Relaxed surfaces of Sr3Ta4O12 (Im-3)

Miller indices refer to the conventional cell with roughly a = 8.1 Å. A slab's termination, or an adsorbate's site, needn't be the most stable one. Unless it was free, the lattice is the bulk crystal's, which may come from another functional.

A (301) slab (60 O, 15 Sr and 20 Ta atoms), relaxed in r2SCAN+rVV10 with the first 38 atoms held:
95
Lattice="7.9689 0 0 3.9845 12.6 0 0 0 28.7067" pbc="T T F"
O 3.984 8.874 11.976
Sr 7.969 2.52 12.075
Ta 5.977 8.82 12.075
Ta 9.961 8.82 12.075
O 7.969 8.766 12.174
O 2.013 4.515 12.74
O 5.956 4.515 12.74
O 6.088 10.704 12.724
O 9.85 10.704 12.724
O 7.969 0.016 13.223
Ta 1.992 0 13.335
Ta 5.977 0 13.335
Sr 3.984 6.3 13.335
Sr 7.969 6.3 13.335
O 7.969 12.584 13.447
O 1.881 1.896 13.946
O 6.088 1.896 13.946
O 5.956 8.085 13.93
O 9.982 8.085 13.93
O 7.969 3.834 14.496
Ta 1.992 3.78 14.595
Ta 5.977 3.78 14.595
Sr 7.969 10.08 14.595
O 3.984 3.726 14.694
O 2.103 5.664 15.244
O 5.866 5.664 15.244
O 5.956 12.075 15.26
O 9.982 12.075 15.26
O 7.969 7.576 15.743
Sr 3.984 1.26 15.855
Sr 7.969 1.26 15.855
Ta 5.977 7.56 15.855
Ta 9.961 7.56 15.855
O 3.984 7.544 15.967
O 1.972 3.045 16.45
O 5.997 3.045 16.45
O 6.088 9.456 16.466
O 9.85 9.456 16.466
O 1.975 2.246 7.923
O 5.994 2.246 7.923
Sr 3.984 3.633 8.381
Sr 7.969 3.602 8.392
O 2.248 5.537 8.94
O 5.721 5.537 8.94
O 5.995 12.021 9.054
O 9.943 12.021 9.054
Ta 2.025 1.204 9.487
Ta 5.944 1.204 9.487
O 7.969 1.294 9.727
O 3.984 1.415 9.677
Sr 3.984 7.515 9.671
Sr 7.969 10.893 10.046
O 5.894 9.341 10.265
O 10.044 9.341 10.265
O 1.798 3.197 10.371
O 6.171 3.197 10.371
Sr 3.984 11.296 10.498
Ta 1.998 5.045 10.73
Ta 5.971 5.045 10.73
O 3.984 5.092 10.93
O 7.969 5.192 10.889
O 1.943 0.613 11.527
O 6.026 0.613 11.527
O 5.856 6.91 11.566
O 10.082 6.91 11.566
O 7.969 11.405 17.057
Sr 3.984 5.13 17.209
O 3.984 11.358 17.222
Ta 5.991 11.388 17.16
Ta 9.947 11.388 17.16
O 5.989 7.019 17.746
O 9.949 7.019 17.746
O 1.907 0.649 17.806
O 6.062 0.649 17.806
Sr 3.984 8.873 18.113
Sr 7.969 8.798 18.155
O 3.984 2.602 18.306
Ta 1.987 2.743 18.386
Ta 5.982 2.743 18.386
O 7.969 2.514 18.485
O 5.951 10.506 19.005
O 9.987 10.506 19.005
O 2.067 4.506 19.079
O 5.902 4.506 19.079
Sr 0 0.002 19.446
O 3.984 6.46 19.479
O 7.969 6.461 19.646
Ta 5.999 6.508 19.655
Ta 9.939 6.508 19.655
Ta 5.983 9.288 20.631
Ta 9.955 9.288 20.631
O 7.969 9.445 20.663
O 3.984 9.586 20.661
O 5.912 7.502 21.304
O 10.025 7.502 21.304

A (310) slab (60 O, 15 Sr and 20 Ta atoms), relaxed in r2SCAN+rVV10 with the first 36 atoms held:
95
Lattice="7.9689 0 0 -3.9845 12.6 0 0 0 28" pbc="T T F"
Ta 1.992 0 12.005
Ta 5.977 0 12.005
Sr 0 6.3 12.005
Sr 3.984 6.3 12.005
O 0 12.501 11.95
O 0 0.099 12.059
O -1.881 8.209 12.641
O 1.881 8.209 12.641
O 2.013 1.855 12.74
O 5.956 1.855 12.74
O 0 3.668 13.249
Ta 1.992 3.78 13.265
Ta 5.977 3.78 13.265
O 3.984 3.892 13.28
Sr 0 10.08 13.265
O 1.972 5.705 13.789
O 5.997 5.705 13.789
O -1.881 11.951 13.888
O 1.881 11.951 13.888
Sr 0 1.26 14.525
Sr 3.984 1.26 14.525
O 3.984 7.461 14.47
Ta -1.992 7.56 14.525
Ta 1.992 7.56 14.525
O 0 7.659 14.579
O 2.103 3.169 15.161
O 5.866 3.169 15.161
O -2.013 9.415 15.26
O 2.013 9.415 15.26
Sr 3.984 5.04 15.785
O 0 11.228 15.769
Ta -1.992 11.34 15.785
Ta 1.992 11.34 15.785
O 3.984 11.452 15.8
O 2.013 0.665 16.309
O 5.956 0.665 16.309
O -2.07 12.491 7.777
O 2.099 3.535 7.894
O 5.877 3.758 7.891
Ta 2.052 1.61 8.449
O 4.043 1.502 8.457
O -0.064 1.719 8.477
Sr 3.863 7.538 8.494
Ta 5.964 1.957 8.578
O -2.371 9.382 8.877
O 2.345 9.545 8.939
Sr 4.108 11.434 9.263
Ta 1.993 4.714 9.35
Sr -0.066 11.56 9.387
Ta 5.988 4.814 9.483
O 0.007 4.864 9.498
O 3.976 5.084 9.508
O 6.045 0.614 10.061
O -1.986 6.847 10.108
O 1.938 0.837 10.219
O 1.987 6.937 10.196
Ta -2.017 8.808 10.619
Ta 1.987 8.832 10.661
O -0.016 8.948 10.694
O 3.992 8.609 10.884
Sr 0.071 2.542 10.953
O -2.007 10.783 11.173
O 1.918 4.439 11.418
O 6.046 4.42 11.406
O 1.975 10.747 11.351
O -2.07 6.942 16.388
O 2.055 7.004 16.422
O 0.001 2.449 16.868
Sr -0.021 8.469 17.031
Sr 4.021 8.616 16.973
Ta 1.974 2.514 17.094
O 3.984 2.484 17.131
Ta 5.996 2.465 17.101
O 2.106 4.412 17.503
O 5.84 4.397 17.547
O -2.079 10.803 17.682
O 2.049 11.35 17.858
O 3.968 6.229 18.215
O -0.017 6.127 18.312
Ta 1.993 6.166 18.506
Ta 5.959 6.168 18.474
Sr 0.113 0.071 18.699
O 1.738 2.106 18.93
O 6.253 2.079 18.939
O -2.017 8.085 18.891
O 1.916 7.965 19.137
Ta 1.947 9.944 19.103
O 3.899 9.895 19.184
O -0.025 9.939 19.31
Ta -1.977 10.073 19.397
Sr 3.985 3.615 19.5
Sr -0.017 3.822 19.581
O 2.05 5.13 20.031
O 5.9 5.221 20.048
O -2.315 11.482 20.438

A (312) slab (60 O, 15 Sr and 20 Ta atoms), relaxed in r2SCAN+rVV10 with the first 34 atoms held:
95
Lattice="6.9013 0 0 2.3004 17.2149 0 0 0 25.9302" pbc="T T F"
O 6.977 5.451 11.349
Ta 1.15 1.23 11.362
Sr 2.3 9.837 11.362
Ta 5.751 9.837 11.362
O 4.525 14.223 11.376
O 2.353 7.155 11.841
O 6.954 2.771 11.995
O 4.677 11.404 11.973
O 6.825 15.625 11.96
Sr 2.3 4.304 12.427
Ta 5.751 4.304 12.427
Ta 3.451 12.911 12.427
Sr 6.901 12.911 12.427
O 2.353 17.126 12.381
O 4.548 8.696 12.473
O 4.548 5.836 12.86
O 6.977 10.197 12.895
O 2.225 14.418 12.881
O 2.248 1.453 13.014
O 4.525 3.157 13.505
Ta 3.451 7.378 13.492
O 2.376 11.599 13.479
Sr 4.601 15.985 13.492
Ta 8.052 15.985 13.492
O 4.653 13.303 13.971
O 4.677 0.337 14.103
O 6.825 4.558 14.089
O 2.353 8.919 14.125
O 2.353 6.059 14.511
Ta 3.451 1.844 14.557
Sr 6.901 1.844 14.557
Sr 4.601 10.452 14.557
Ta 8.052 10.452 14.557
O 6.849 14.844 14.603
O 6.603 0.379 7.091
O 4.43 9.743 7.13
O 1.499 10.618 7.763
O 1.858 3.22 7.898
Sr 1.993 0.649 8.05
Sr 6.513 9.075 8.137
O 2.13 13.441 8.25
O 4.492 4.773 8.258
O 4.233 1.967 8.377
Ta 3.119 9.69 8.367
Ta 5.576 0.68 8.524
O 4.634 15.417 8.756
O 6.731 6.609 8.857
Sr 6.703 4.09 8.958
Ta 3.217 3.709 9.062
Ta 8.296 12.082 9.126
O 2.147 8.186 9.183
O 7.236 16.323 9.253
O 6.932 1.246 9.659
O 2.266 5.282 9.809
O 4.478 9.368 9.827
O 6.891 13.674 9.945
Sr 2.437 15.034 10.041
O 6.918 10.842 10.121
Sr 4.495 6.626 10.189
Ta 5.775 15.204 10.19
Ta 1.045 6.805 10.29
O 2.306 2.545 10.476
O 4.65 4.047 10.805
O 4.547 16.964 10.764
O 6.849 8.283 10.897
O 2.222 12.471 10.912
O 6.863 12.034 14.902
O 2.158 3.333 14.984
O 4.553 7.714 15.116
O 2.415 16.328 15.065
O 6.618 9.549 15.59
O 2.363 0.639 15.666
Ta 1.253 4.964 15.705
Sr 4.649 5.155 15.722
Ta 5.899 13.551 15.679
O 7.182 6.681 16.075
O 4.614 2.362 16.201
O 4.844 15.179 16.256
O 1.957 10.758 16.416
Ta 3.481 16.456 16.653
Ta 6.004 7.976 16.79
O 4.715 12.33 16.843
O 6.734 4.21 17.026
O 2.498 5.201 17.02
Sr 7.225 16.054 17.113
O 6.996 13.624 17.171
O 6.927 0.875 17.281
Ta 6.051 2.509 17.362
Sr 2.521 7.589 17.361
Ta 3.509 11.052 17.377
O 4.829 6.834 17.616
O 4.512 9.543 17.582
Sr 6.87 11.106 17.849
O 2.519 15.554 17.881
O 7.213 8.652 18.047
